Relaxed structures from a DFT study of gaseous P(SiH3)3; name: tris(silyl)phosphine

They can include metastable forms and fragments. An ion may have rearranged or come apart. Learned potentials proposed many of the starting structures.

The neutral form of P(SiH3)3 (9 H, 1 P and 3 Si atoms, singlet), relaxed in ωB97X-D3(BJ):
13
pbc="F F F"
P 0.266 -1.117 0.633
Si 1.838 0.149 -0.317
H 2.249 -0.476 -1.601
H 3.015 0.24 0.585
H 1.336 1.522 -0.589
Si -0.719 0.631 1.608
H -1.828 0.157 2.475
H 0.284 1.347 2.439
H -1.27 1.574 0.598
Si -1.062 -1.019 -1.156
H -2.478 -1.097 -0.709
H -0.864 0.249 -1.908
H -0.767 -2.161 -2.058

The cation of P(SiH3)3 (9 H, 1 P and 3 Si atoms, charge +1, doublet), relaxed in ωB97X-D3(BJ):
13
pbc="F F F"
P -0.223 -0.11 -0.031
Si -0.861 1.145 1.745
H -1.252 0.164 2.776
H 0.348 1.923 2.093
H -1.969 1.975 1.233
Si -0.083 0.879 -2.066
H -1.251 1.779 -2.125
H -0.12 -0.239 -3.028
H 1.213 1.591 -2.034
Si 0.907 -2.044 0.317
H 0.312 -2.609 1.544
H 2.313 -1.618 0.48
H 0.668 -2.837 -0.904

The anion of P(SiH3)3 (9 H, 1 P and 3 Si atoms, charge -1, doublet), relaxed in ωB97X-D3(BJ):
13
pbc="F F F"
P 1.217 -0.206 -0.705
Si -0.549 -1.496 -0.9
H -0.809 -1.932 -2.318
H -1.835 -0.874 -0.458
H -0.388 -2.768 -0.132
Si 0.633 -0.21 1.877
H -0.24 -0.398 3.141
H 1.092 1.211 2.077
H 1.83 -1.048 2.247
Si -0.002 1.566 -1.12
H -0.997 1.887 -0.048
H 0.849 2.789 -1.273
H -0.801 1.478 -2.387
